Relaxed structures from a DFT study of these cases:
- the reaction O-[C4H12NSi]* + Hf(NEtMe)4 → O-Hf(NEtMe)3* + [C4H12NSi]NEtMe (Hf(NEtMe)4 = tetrakis(ethylmethylamido)hafnium) at a full inhibitor layer of bis(dimethylamino)dimethylsilane (bound by SiMe2(NMe2)2 + H* → SiC4H12N* + C2H7N; 2.1 per nm²) on amorphous SiO2 with 4.1 OH per nm²
- the reaction O-H* + Hf(NEtMe)4 → O-Hf(NEtMe)3* + HNEtMe (Hf(NEtMe)4 = tetrakis(ethylmethylamido)hafnium) at a full inhibitor layer of bis(dimethylamino)dimethylsilane (bound by SiMe2(NMe2)2 + H* → SiC4H12N* + C2H7N; 2.1 per nm²), less one molecule per cell, on amorphous SiO2 with 4.1 OH per nm²
- tetrakis(ethylmethylamido)hafnium adsorbed on a full inhibitor layer of bis(dimethylamino)dimethylsilane (bound by SiMe2(NMe2)2 + H* → SiC4H12N* + C2H7N; 2.1 per nm²), less one molecule per cell, on amorphous SiO2 with 4.1 OH per nm²
- the reaction O-[C4H12NSi]* + Hf(NEtMe)4 → O-Hf(NEtMe)3* + [C4H12NSi]NEtMe (Hf(NEtMe)4 = tetrakis(ethylmethylamido)hafnium) at a full inhibitor layer of bis(dimethylamino)dimethylsilane (bound by SiMe2(NMe2)2 + H* → SiC4H12N* + C2H7N; 2.1 per nm²), less one molecule per cell, on amorphous SiO2 with 4.1 OH per nm²
- the reaction O-H* + Hf(NEtMe)4 → O-Hf(NEtMe)3* + HNEtMe (Hf(NEtMe)4 = tetrakis(ethylmethylamido)hafnium) at a full inhibitor layer of bis(dimethylamino)dimethylsilane (bound by SiMe2(NMe2)2 + H* → SiC4H12N* + C2H7N; 2.1 per nm²) on amorphous SiO2 with 4.1 OH per nm²
- tetrakis(ethylmethylamido)hafnium adsorbed on a full inhibitor layer of bis(dimethylamino)dimethylsilane (bound by SiMe2(NMe2)2 + H* → SiC4H12N* + C2H7N; 2.1 per nm²) on amorphous SiO2 with 4.1 OH per nm²

They can include metastable forms and reference structures, such as a clean host or a free molecule. Learned potentials proposed many of the starting structures, and made any amorphous part.

A slab (C20H66HfN6O60Si31), relaxed in r2SCAN+rVV10 with the first 34 atoms held:
184
Lattice="12.0481 0 0 -0.1842 12.0409 0 0 0 30" pbc="T T F"
H 6.495 8.504 6
H 1.397 2.37 6.221
H 5.891 4.253 6.189
H 11.44 11.547 6.236
O 0.269 11.591 6.618
O 0.771 2.226 6.933
O 8.161 3.645 7.092
H 10.633 4.226 7.212
Si 6.606 3.958 7.436
Si 6.571 8.685 7.449
Si 0.771 0.764 7.654
O 7.192 10.182 7.744
H 2.94 4.14 7.884
Si 9.444 3.98 8.027
O 5.941 2.668 8.148
O 7.549 7.546 8.092
O 5.076 8.57 8.086
O 2.237 0.405 8.21
O 6.488 5.182 8.481
O 9.145 0.083 8.704
O 11.695 0.874 8.784
O 9.067 5.368 8.81
O 3.884 10.753 8.875
O 9.703 2.679 8.951
Si 7.654 6.183 8.968
Si 7.948 10.878 9.001
Si 3.326 0.06 9.346
Si 10.2 1.178 9.301
Si 4.285 9.267 9.312
O 8.806 9.659 9.647
O 2.968 8.441 9.835
O 6.863 11.426 10.101
O 5.329 9.28 10.562
O 2.308 11.819 10.685
Si 3.02 4.304 9.335
O 3.005 5.898 9.486
O 4.474 1.166 9.664
Si 5.367 2.517 9.663
O 4.392 3.751 9.991
O 1.814 3.603 10.161
O 7.322 6.461 10.523
Si 2.831 7.03 10.596
O 6.573 2.638 10.758
O 10.347 1.075 10.901
Si 9.191 9.493 11.221
O 1.387 6.787 11.309
O 10.659 10.062 11.483
O 11.763 3.238 11.564
O 4.117 7.045 11.601
Si 1.33 3.317 11.684
O 9.016 7.98 11.742
Si 7.093 11.497 11.703
O 9.096 3.16 11.837
Si 10.507 2.303 11.944
Si 4.968 8.407 11.922
O 7.971 0.864 12.022
Si 7.627 2.433 11.971
Si 7.673 7.093 11.963
Si 2.016 0.308 12.135
O 8.145 10.352 12.111
O 2.021 1.942 12.223
O 0.308 11.89 12.327
O 6.407 7.964 12.514
O 1.705 4.584 12.659
O 5.842 11.368 12.714
Si 1.152 6.12 12.784
Si 11.424 10.662 12.777
O 4.001 9.279 12.869
O 7.974 5.962 13.057
O 0.321 9.428 13.23
O 2.741 11.624 13.261
O 10.77 1.809 13.441
O 7.083 2.801 13.447
O 11.717 6.075 13.458
H 9.413 3.885 13.649
H 5.089 5.236 13.705
O 1.914 7.205 13.741
O 10.372 11.256 13.871
Si 3.373 10.3 13.962
Si 1.131 8.538 14.31
H 7.961 10.377 14.35
Si 5.939 11.348 14.37
O 9.331 4.256 14.536
Si 8.563 5.69 14.545
Si 10.324 0.711 14.564
H 4.956 3.82 14.74
C 4.805 4.899 14.706
O 8.732 1.031 14.782
Si 7.366 1.913 14.805
H 3.737 5.095 14.822
O 6.187 0.817 14.915
O 9.669 6.819 14.944
O 2.29 9.504 14.875
O 7.151 10.406 14.871
O 4.56 10.75 14.942
Si 11.267 6.565 14.981
H 6.129 8.176 15.2
O -0.002 7.969 15.311
H 1.952 3.652 15.351
H 4.422 7.798 15.425
O 7.408 5.626 15.652
H 1.399 0.192 15.772
C 5.419 7.662 15.849
O 11.105 0.821 15.926
Si 5.77 5.845 15.978
H 2.565 6.66 16.011
O 7.236 2.824 16.121
H 7.51 3.752 16.063
O 11.655 5.534 16.145
H 9.839 9.366 16.131
H 0.696 2.785 16.235
C 1.523 3.491 16.345
H 2.838 0.962 16.456
C 2.084 0.176 16.622
H 2.429 11.26 16.608
H 9.003 10.809 16.684
H 5.421 8.181 16.809
H 9.942 3.187 16.888
H 2.286 3.014 16.958
H 4.636 3.418 16.975
C 2.203 6.44 17.015
C 9.526 9.909 17.036
H 8.833 1.36 17.088
Si 0.924 5.087 17.051
H 7.66 8.854 17.167
H 1.81 7.368 17.44
N 5.478 5.255 17.554
H 3.077 6.144 17.603
H 11.645 8.446 17.63
C 8.528 9.045 17.8
N 10.692 10.32 17.804
Hf 11.35 0.227 17.916
N 1.361 0.372 17.87
C 9.776 2.933 17.936
C 4.902 3.967 17.877
N 9.33 1.507 17.96
H 8.962 8.08 18.071
H 7.826 3.869 18.196
H 10.75 3.014 18.426
H 5.604 3.342 18.446
H 9.206 4.946 18.37
C 11.449 9.229 18.372
H 3.999 4.087 18.489
H 6.354 6.935 18.472
H 3.629 11.121 18.454
C 8.84 3.942 18.583
H 10.955 6.363 18.565
H 2.96 1.414 18.745
N 0.391 4.881 18.69
C 5.832 6.015 18.737
H 8.194 9.538 18.717
H 0.364 9.596 18.736
H 7.446 1.666 18.947
H 8.226 0.072 19.009
C 2.289 0.563 18.97
C 8.403 1.149 19.045
H 1.904 3.521 19.247
H 10.932 8.763 19.223
C 11.669 5.961 19.284
H 4.941 6.285 19.322
C 2.98 11.391 19.289
H 6.496 5.438 19.393
H 2.359 10.525 19.532
C 1.414 4.421 19.621
H 0.257 6.791 19.63
H 8.805 3.824 19.668
H 2.185 5.185 19.819
H 1.724 0.826 19.865
N 11.23 0.444 19.986
H 8.851 1.38 20.007
H 11.922 2.421 19.969
H 11.107 5.593 20.151
H 3.617 11.603 20.151
H 10.076 10.678 20.336
H 0.957 4.172 20.584
C 11.52 1.684 20.666
C 10.548 11.479 20.911
H 10.622 2.129 21.136
H 0.351 10.396 21.201
H 0.218 1.574 21.468
H 9.757 11.912 21.55
C 11.625 10.869 21.809
H 0.055 11.62 22.439
H 11.193 10.112 22.468

A slab (C17H57HfN5O60Si31), relaxed in r2SCAN+rVV10 with the first 34 atoms held:
171
Lattice="12.0481 0 0 -0.1842 12.0409 0 0 0 30" pbc="T T F"
H 6.495 8.504 6
H 1.397 2.37 6.221
H 5.891 4.253 6.189
H 11.44 11.547 6.236
O 0.269 11.591 6.618
O 0.771 2.226 6.933
O 8.161 3.645 7.092
H 10.633 4.226 7.212
Si 6.606 3.958 7.436
Si 6.571 8.685 7.449
Si 0.771 0.764 7.654
O 7.192 10.182 7.744
H 2.94 4.14 7.884
Si 9.444 3.98 8.027
O 5.941 2.668 8.148
O 7.549 7.546 8.092
O 5.076 8.57 8.086
O 2.237 0.405 8.21
O 6.488 5.182 8.481
O 9.145 0.083 8.704
O 11.695 0.874 8.784
O 9.067 5.368 8.81
O 3.884 10.753 8.875
O 9.703 2.679 8.951
Si 7.654 6.183 8.968
Si 7.948 10.878 9.001
Si 3.326 0.06 9.346
Si 10.2 1.178 9.301
Si 4.285 9.267 9.312
O 8.806 9.659 9.647
O 2.968 8.441 9.835
O 6.863 11.426 10.101
O 5.329 9.28 10.562
O 2.308 11.819 10.685
Si 3.024 4.301 9.334
O 3.033 5.896 9.473
O 4.476 1.162 9.663
Si 5.371 2.512 9.667
O 4.391 3.743 9.993
O 1.813 3.612 10.163
O 7.306 6.466 10.518
Si 2.852 7.025 10.582
O 6.56 2.63 10.785
O 10.341 1.072 10.899
Si 9.187 9.476 11.218
O 1.407 6.792 11.282
O 11.746 3.24 11.548
O 10.668 10.021 11.466
O 4.127 7.045 11.598
Si 1.312 3.318 11.679
O 9.004 7.966 11.743
Si 7.093 11.488 11.707
Si 10.496 2.303 11.937
O 9.079 3.151 11.852
Si 4.966 8.413 11.925
O 7.978 0.852 12.016
Si 7.612 2.414 12
Si 7.655 7.088 11.962
Si 2.004 0.302 12.132
O 8.149 10.342 12.11
O 1.995 1.937 12.22
O 0.3 11.865 12.307
O 6.402 7.976 12.522
O 1.673 4.585 12.658
Si 1.141 6.13 12.745
O 5.851 11.366 12.735
Si 11.435 10.623 12.754
O 3.99 9.276 12.875
O 7.93 5.945 13.047
O 0.339 9.402 13.219
O 11.665 6.164 13.308
O 2.717 11.618 13.272
O 10.78 1.784 13.423
O 7.089 2.753 13.492
H 9.335 3.883 13.604
H 5.02 5.472 13.678
O 1.91 7.176 13.743
O 10.377 11.21 13.846
Si 3.359 10.294 13.969
Si 1.131 8.509 14.314
H 7.917 10.283 14.34
Si 5.939 11.331 14.395
Si 10.319 0.667 14.509
H 4.968 3.933 14.532
O 9.304 4.248 14.498
Si 8.533 5.678 14.531
C 4.773 5.001 14.634
O 8.748 0.97 14.763
H 3.702 5.143 14.791
Si 7.403 1.877 14.862
Si 11.244 6.547 14.864
O 9.648 6.811 14.901
O 2.276 9.494 14.888
O 7.125 10.349 14.885
O 4.539 10.757 14.949
O 6.214 0.786 14.974
O -0.018 7.926 15.293
H 5.963 8.173 15.334
H 2.135 3.492 15.401
O 7.393 5.631 15.654
H 0.634 2.643 15.788
O 11.156 0.772 15.854
O 11.675 5.391 15.868
Si 5.752 5.794 15.996
H 4.358 7.814 15.985
H 7.589 3.712 16.13
C 5.426 7.615 16.104
O 7.326 2.784 16.179
C 1.438 3.251 16.208
H 2.486 6.411 16.291
H 9.855 9.16 16.275
H 1.646 11.82 16.326
H 9.22 10.728 16.744
H 4.272 3.457 16.762
H 1.973 2.642 16.939
Si 0.723 4.794 16.942
H 5.721 8.032 17.069
C 9.684 9.812 17.144
H 3.115 0.63 17.184
C 2.019 6.104 17.23
C 2.145 11.91 17.3
N 5.481 5.009 17.49
H 7.745 8.975 17.538
H 2.638 10.948 17.489
Hf 11.495 0.104 17.708
C 4.784 3.754 17.676
H 1.582 6.995 17.687
H 11.657 8.182 17.694
N 10.959 10.166 17.762
H 9.717 2.502 17.863
H 5.474 2.946 17.949
H 2.821 5.748 17.881
H 10.302 5.796 17.955
C 8.677 9.148 18.077
N 1.367 0.236 18.331
N 11.852 4.437 18.357
H 9.046 8.183 18.433
C 11.664 9.054 18.357
H 4.03 3.842 18.472
H 6.756 6.354 18.486
H 0.656 9.331 18.541
H 8.344 1.755 18.695
C 6.237 5.408 18.659
C 9.403 2.029 18.798
C 10.835 5.37 18.806
H 6.995 4.656 18.924
H 8.47 9.78 18.943
N 10.226 0.868 19.09
H 1.269 3.134 19.105
H 11.228 8.741 19.317
H 10.101 4.854 19.434
H 11.251 6.197 19.404
H 2.766 1.286 19.487
C 0.481 3.796 19.469
H 5.581 5.54 19.53
C 1.975 0.527 19.615
H 9.475 2.796 19.578
H 3.177 10.889 19.728
H 11.827 3.179 20.042
H 0.936 4.522 20.161
C 9.836 0.179 20.309
H 1.211 0.975 20.257
H 10.158 11.248 20.335
C 2.384 11.35 20.318
H 8.569 12.006 20.285
H 1.61 10.6 20.497
H 2.812 11.638 21.28
C 10.165 0.944 21.587
H 9.65 1.905 21.626
H 11.239 1.133 21.654
H 9.862 0.371 22.466

A slab (C8H34N2O60Si31), relaxed in r2SCAN+rVV10 with the first 34 atoms held:
135
Lattice="12.0481 0 0 -0.1842 12.0409 0 0 0 27.5" pbc="T T F"
H 6.495 8.504 6
H 1.397 2.37 6.221
H 5.891 4.253 6.189
H 11.44 11.547 6.235
O 0.269 11.591 6.618
O 0.771 2.226 6.933
O 8.161 3.645 7.092
H 10.633 4.226 7.212
Si 6.606 3.958 7.436
Si 6.571 8.685 7.449
Si 0.771 0.764 7.654
O 7.192 10.182 7.743
H 2.94 4.14 7.884
Si 9.444 3.98 8.027
O 5.941 2.668 8.148
O 7.549 7.546 8.092
O 5.076 8.57 8.086
O 2.237 0.405 8.21
O 6.488 5.182 8.481
O 9.145 0.083 8.704
O 11.695 0.874 8.784
O 9.067 5.368 8.81
O 3.884 10.753 8.875
O 9.703 2.679 8.951
Si 7.654 6.183 8.968
Si 7.948 10.878 9
Si 3.326 0.06 9.347
Si 10.2 1.178 9.301
Si 4.285 9.267 9.312
O 8.806 9.659 9.647
O 2.968 8.441 9.835
O 6.863 11.426 10.101
O 5.329 9.28 10.562
O 2.308 11.819 10.685
Si 3.018 4.295 9.33
O 3.009 5.889 9.473
O 4.473 1.164 9.662
Si 5.365 2.515 9.663
O 4.388 3.748 9.991
O 1.811 3.581 10.144
O 7.318 6.455 10.525
Si 2.846 7.025 10.579
O 6.558 2.634 10.772
O 10.342 1.075 10.899
Si 9.186 9.486 11.224
O 1.401 6.802 11.283
O 11.742 3.254 11.541
O 10.658 10.032 11.521
O 4.129 7.036 11.585
Si 1.312 3.306 11.663
O 9.008 7.972 11.736
Si 7.086 11.493 11.707
O 9.069 3.159 11.839
Si 10.489 2.317 11.924
Si 4.967 8.404 11.92
O 7.964 0.86 12.022
Si 7.601 2.423 11.992
Si 7.666 7.09 11.965
Si 2.004 0.281 12.141
O 8.143 10.351 12.109
O 1.97 1.918 12.217
O 0.315 11.814 12.356
O 6.403 7.964 12.518
O 1.703 4.58 12.622
Si 1.164 6.121 12.742
O 5.838 11.366 12.725
Si 11.413 10.611 12.831
O 3.992 9.257 12.877
O 7.968 5.972 13.07
O 11.703 6.118 13.346
O 2.737 11.604 13.268
O 10.769 1.802 13.409
O 0.241 9.354 13.351
O 7.064 2.786 13.472
H 9.306 3.863 13.572
O 1.933 7.172 13.733
H 5.026 5.608 13.772
O 10.369 11.247 13.915
Si 3.365 10.277 13.973
Si 1.136 8.466 14.37
H 7.98 10.412 14.415
Si 5.936 11.343 14.386
Si 10.298 0.718 14.526
O 9.31 4.216 14.473
Si 8.572 5.662 14.542
H 4.819 4.103 14.664
C 4.743 5.19 14.742
O 8.725 1.026 14.758
Si 7.364 1.909 14.846
O 6.184 0.809 14.939
H 0.977 2.644 14.873
H 3.698 5.461 14.909
Si 11.307 6.449 14.919
O 2.282 9.479 14.893
O 7.139 10.391 14.882
O 4.552 10.737 14.946
O 9.717 6.743 14.966
H 2.364 3.701 15.153
H 5.998 8.219 15.271
O 0.082 7.788 15.402
C 1.591 3.111 15.646
O 7.43 5.603 15.666
O 11.156 0.855 15.864
O 11.712 5.223 15.858
H 7.487 3.755 16.101
Si 5.822 5.9 16.071
H 2.086 2.307 16.196
O 7.265 2.815 16.162
C 5.649 7.735 16.186
H 4.603 8.013 16.336
H 11.166 1.731 16.355
Si 0.515 4.143 16.744
H 4.165 3.686 16.918
H 6.227 8.168 17.005
H 9.707 4.268 17.102
N 11.385 3.057 17.466
N 5.537 5.135 17.572
H 2.241 5.703 17.588
C 4.808 3.898 17.772
H 5.481 3.044 17.907
C 10.091 3.605 17.875
H 9.37 2.795 18.011
C 1.444 5.103 18.035
H 0.852 1.788 18.213
C 11.933 2.192 18.517
H 6.925 6.394 18.529
H 0.769 5.785 18.557
H 11.262 1.345 18.685
H 4.172 3.979 18.662
C 6.374 5.469 18.708
H 10.161 4.166 18.818
H 1.906 4.451 18.778
H 7.108 4.676 18.915
H 0.01 2.727 19.467
H 5.77 5.607 19.614

A slab (C20H66HfN6O60Si31), relaxed in r2SCAN+rVV10 with the first 34 atoms held:
184
Lattice="12.0481 0 0 -0.1842 12.0409 0 0 0 30" pbc="T T F"
H 6.495 8.504 6
H 1.397 2.37 6.221
H 5.891 4.253 6.189
H 11.44 11.547 6.236
O 0.269 11.591 6.618
O 0.771 2.226 6.933
O 8.161 3.645 7.092
H 10.633 4.226 7.212
Si 6.606 3.958 7.436
Si 6.571 8.685 7.449
Si 0.771 0.764 7.654
O 7.192 10.182 7.744
H 2.94 4.14 7.884
Si 9.444 3.98 8.027
O 5.941 2.668 8.148
O 7.549 7.546 8.092
O 5.076 8.57 8.086
O 2.237 0.405 8.21
O 6.488 5.182 8.481
O 9.145 0.083 8.704
O 11.695 0.874 8.784
O 9.067 5.368 8.81
O 3.884 10.753 8.875
O 9.703 2.679 8.951
Si 7.654 6.183 8.968
Si 7.948 10.878 9.001
Si 3.326 0.06 9.346
Si 10.2 1.178 9.301
Si 4.285 9.267 9.312
O 8.806 9.659 9.647
O 2.968 8.441 9.835
O 6.863 11.426 10.101
O 5.329 9.28 10.562
O 2.308 11.819 10.685
Si 3.013 4.307 9.343
O 2.965 5.897 9.528
O 4.472 1.169 9.666
Si 5.37 2.519 9.67
O 4.394 3.758 9.987
O 1.814 3.59 10.168
O 7.3 6.471 10.512
Si 2.817 7.044 10.631
O 6.565 2.632 10.79
O 10.372 1.081 10.897
Si 9.207 9.472 11.209
O 1.399 6.82 11.402
O 10.697 10.008 11.425
O 11.766 3.267 11.596
O 4.117 7.06 11.619
Si 1.337 3.333 11.698
O 9.015 7.961 11.729
Si 7.12 11.489 11.705
O 9.107 3.156 11.839
Si 10.522 2.306 11.943
Si 4.968 8.423 11.926
O 8.01 0.854 12.002
Si 7.642 2.417 11.988
Si 7.657 7.098 11.951
Si 2.027 0.315 12.134
O 8.179 10.347 12.102
O 2.006 1.944 12.229
O 0.332 11.853 12.328
O 6.413 7.995 12.509
O 1.742 4.591 12.669
Si 11.47 10.59 12.719
O 5.892 11.371 12.747
Si 1.196 6.122 12.879
O 4.009 9.307 12.872
O 7.911 5.946 13.031
O 0.38 9.362 13.153
O 2.784 11.674 13.259
O 10.795 1.758 13.423
O 7.15 2.745 13.492
H 9.422 3.967 13.569
O 11.795 6.05 13.614
O 1.983 7.205 13.829
O 10.382 11.159 13.795
H 5.234 4.826 13.992
Si 3.398 10.343 13.96
Si 1.172 8.554 14.313
H 7.981 10.278 14.39
Si 5.992 11.324 14.405
Si 10.373 0.601 14.484
O 9.396 4.331 14.465
Si 8.579 5.74 14.498
O 8.826 0.957 14.812
O 9.642 6.935 14.789
H 5.563 7.914 14.78
Si 7.471 1.866 14.854
O 2.284 9.585 14.865
O 7.164 10.331 14.896
O 6.286 0.779 14.986
C 4.834 4.813 15.01
H 3.813 5.198 14.963
O 4.582 10.772 14.953
Si 11.226 6.655 15.071
H 0.239 3.725 15.224
H 1.188 2.238 15.333
H 4.793 3.768 15.328
O 0.024 8.052 15.328
H 1.997 3.792 15.371
O 7.458 5.618 15.643
C 1.103 3.264 15.702
O 11.331 0.529 15.766
C 5.445 7.679 15.838
H 7.657 3.743 16.033
O 7.406 2.814 16.144
Si 5.867 5.9 16.113
H 4.403 7.87 16.107
H 9.965 9.484 16.187
H 11.444 1.23 16.444
H 10.38 3.403 16.391
O 11.456 5.785 16.387
H 6.075 8.384 16.381
H 1.899 5.744 16.516
H 8.29 7.816 16.8
H 2.054 8.176 16.947
H 9.568 2.014 17.135
C 10.211 2.875 17.327
H 3.166 4.763 17.282
C 10.187 9.478 17.268
H 11.207 9.856 17.372
H 5.62 3.437 17.533
C 2.322 5.435 17.472
H 9.311 11.43 17.507
Si 0.959 3.167 17.557
H 1.669 9.74 17.645
H 2.113 1.008 17.707
H 3.265 2.331 17.786
N 5.68 5.529 17.773
C 8.788 7.59 17.751
N 10.141 8.116 17.772
H 8.172 10.129 17.784
N 11.478 2.418 17.902
H 8.78 6.499 17.863
C 1.952 8.708 17.891
C 9.207 10.435 17.943
H 9.647 3.539 17.989
H 2.715 6.308 17.99
C 2.29 1.993 18.147
Hf 11.578 6.728 18.234
C 5.734 4.185 18.314
N 1.281 4.792 18.325
H 5.627 7.532 18.421
H 2.952 8.742 18.353
H 8.167 7.998 18.558
H 10.686 0.644 18.697
H 6.69 3.985 18.82
C 5.655 6.522 18.827
N 1.001 8.042 18.755
C 11.275 1.506 19.022
H 9.383 10.5 19.021
H 4.937 4.043 19.055
H 2.367 1.874 19.228
H 0.178 1.133 19.397
H 4.767 6.385 19.461
H 6.537 6.443 19.48
H 10.589 4.052 19.591
H 2.879 4.195 19.578
C 1.915 4.712 19.676
H 1.198 10.701 19.695
H 10.737 1.978 19.855
H 8.975 4.744 19.889
N 10.599 6.107 19.941
H 11.593 10.101 19.869
H 2.146 5.743 19.967
C 1.05 8.567 20.114
C 10.043 4.794 20.169
C 0.564 10.008 20.251
H 10.221 8.098 20.44
H 0.728 3.077 20.5
H 2.085 8.498 20.492
H 8.872 7.015 20.73
C 1.101 4.064 20.774
C 9.97 7.099 20.808
H 0.449 7.922 20.76
H 0.258 4.691 21.051
H 10.109 4.479 21.219
H 0.572 10.316 21.3
H 1.738 3.939 21.653
C 10.363 6.986 22.279
H 11.445 7.07 22.405
H 10.05 6.036 22.713
H 9.889 7.782 22.859

A slab (C13H46HfN4O60Si30), relaxed in r2SCAN+rVV10 with the first 34 atoms held:
154
Lattice="12.0481 0 0 -0.1842 12.0409 0 0 0 30" pbc="T T F"
H 6.495 8.504 6
H 1.397 2.37 6.221
H 5.891 4.253 6.189
H 11.44 11.547 6.236
O 0.269 11.591 6.618
O 0.771 2.226 6.933
O 8.161 3.645 7.092
H 10.633 4.226 7.212
Si 6.606 3.958 7.436
Si 6.571 8.685 7.449
Si 0.771 0.764 7.654
O 7.192 10.182 7.744
H 2.94 4.14 7.884
Si 9.444 3.98 8.027
O 5.941 2.668 8.148
O 7.549 7.546 8.092
O 5.076 8.57 8.086
O 2.237 0.405 8.21
O 6.488 5.182 8.481
O 9.145 0.083 8.704
O 11.695 0.874 8.784
O 9.067 5.368 8.81
O 3.884 10.753 8.875
O 9.703 2.679 8.951
Si 7.654 6.183 8.968
Si 7.948 10.878 9.001
Si 3.326 0.06 9.346
Si 10.2 1.178 9.301
Si 4.285 9.267 9.312
O 8.806 9.659 9.647
O 2.968 8.441 9.835
O 6.863 11.426 10.101
O 5.329 9.28 10.562
O 2.308 11.819 10.685
Si 3.019 4.302 9.335
O 3.007 5.895 9.484
O 4.473 1.165 9.662
Si 5.368 2.515 9.666
O 4.392 3.75 9.99
O 1.814 3.598 10.159
O 7.312 6.462 10.52
Si 2.84 7.029 10.593
O 6.557 2.626 10.784
O 10.34 1.073 10.898
Si 9.189 9.48 11.219
O 1.405 6.801 11.316
O 11.749 3.247 11.547
O 10.664 10.033 11.482
O 4.129 7.046 11.594
Si 1.318 3.318 11.679
O 9.008 7.969 11.74
Si 7.092 11.491 11.706
O 9.075 3.158 11.836
Si 10.492 2.315 11.922
Si 4.968 8.411 11.925
O 7.974 0.855 12.033
Si 7.612 2.42 11.998
Si 7.664 7.086 11.963
Si 2.009 0.3 12.134
O 8.151 10.348 12.11
O 1.994 1.934 12.22
O 0.306 11.861 12.32
O 6.407 7.969 12.519
O 1.69 4.582 12.653
O 5.846 11.358 12.724
Si 1.154 6.124 12.781
Si 11.441 10.621 12.77
O 3.995 9.27 12.88
O 7.957 5.945 13.047
O 0.33 9.393 13.236
O 2.731 11.616 13.265
O 10.761 1.793 13.41
O 11.692 6.127 13.382
O 7.096 2.771 13.49
H 9.373 3.872 13.627
H 4.966 5.66 13.589
O 1.922 7.181 13.767
O 10.389 11.22 13.872
Si 3.364 10.293 13.972
H 4.977 4.069 14.341
Si 1.134 8.511 14.333
H 7.926 10.276 14.315
Si 5.946 11.327 14.384
Si 10.309 0.677 14.495
O 9.319 4.239 14.519
C 4.755 5.123 14.517
Si 8.549 5.673 14.535
H 3.685 5.221 14.711
O 8.764 1.018 14.811
O 6.221 0.787 14.947
Si 7.39 1.896 14.863
Si 11.267 6.531 14.938
O 9.661 6.796 14.926
O 2.28 9.503 14.894
O 7.143 10.361 14.869
O 4.551 10.752 14.946
H 5.954 8.189 15.246
O -0.002 7.935 15.329
O 7.377 5.6 15.631
O 11.223 0.743 15.824
Si 5.73 5.834 15.922
O 11.737 5.426 15.994
H 7.456 3.752 16.112
C 5.507 7.663 16.091
H 4.445 7.921 16.126
O 7.278 2.802 16.177
H 11.102 1.495 16.409
H 4.193 3.485 16.47
H 9.916 3.233 17.016
H 1.934 7.001 17.032
H 5.975 8.069 16.991
C 4.58 3.77 17.446
N 5.336 5.006 17.364
H 8.686 7.839 17.459
H 10.646 9.249 17.595
H 5.203 2.945 17.81
H 3.325 6.332 17.884
Hf 11.687 5.613 17.978
C 2.351 6.817 18.03
C 9.88 3.065 18.098
H 3.726 3.886 18.127
H 8.775 6.177 18.054
H 0.106 8.594 18.206
H 10.204 2.034 18.304
C 9.105 7.201 18.252
N 10.554 7.266 18.269
H 8.822 3.126 18.39
C 11.075 8.619 18.39
H 2.522 7.802 18.486
C 5.927 5.382 18.631
H 6.428 6.348 18.556
N 10.684 4.054 18.782
N 1.446 5.98 18.806
H 6.667 4.642 18.971
H 8.654 7.507 19.206
H 5.161 5.464 19.414
C 10.819 9.265 19.747
H 11.28 10.255 19.79
H 2.936 5.021 19.933
H 9.753 9.388 19.941
C 1.988 5.561 20.086
C 10.536 4.049 20.227
H 9.469 4.142 20.491
H 1.297 4.837 20.532
H 11.243 8.653 20.547
H 10.605 1.914 20.615
H 11.02 4.954 20.629
H 0.133 2.707 20.66
H 2.98 7.396 20.711
C 11.126 2.823 20.917
C 2.219 6.702 21.071
H 1.297 7.265 21.23
H 11.04 2.911 22.002
H 2.557 6.311 22.033

A molecule (C7H20N2Si), relaxed in r2SCAN+rVV10:
30
C7H20N2Si
Si 0.445 -0.649 0.015
C 1.564 -0.609 -1.485
H 1.781 -1.604 -1.881
H 1.14 -0.01 -2.294
H 2.518 -0.157 -1.205
C 1.206 -1.783 1.295
H 1.281 -2.79 0.875
H 0.596 -1.851 2.199
H 2.213 -1.479 1.591
C -2.233 -1.164 0.393
N -1.111 -1.167 -0.522
C -1.352 -1.983 -1.69
H -2.023 -0.512 1.242
H -3.139 -0.792 -0.102
H -2.46 -2.17 0.778
H -0.508 -1.938 -2.377
H -2.241 -1.632 -2.231
H -1.526 -3.039 -1.434
C 0.436 3.012 -0.575
C -0.478 1.947 0.025
N 0.217 0.893 0.749
C 0.859 1.338 1.966
H -0.149 3.752 -1.126
H 0.996 3.542 0.196
H 1.153 2.561 -1.264
H -1.065 1.477 -0.769
H -1.198 2.429 0.703
H 1.209 0.486 2.548
H 1.723 1.994 1.791
H 0.148 1.896 2.59
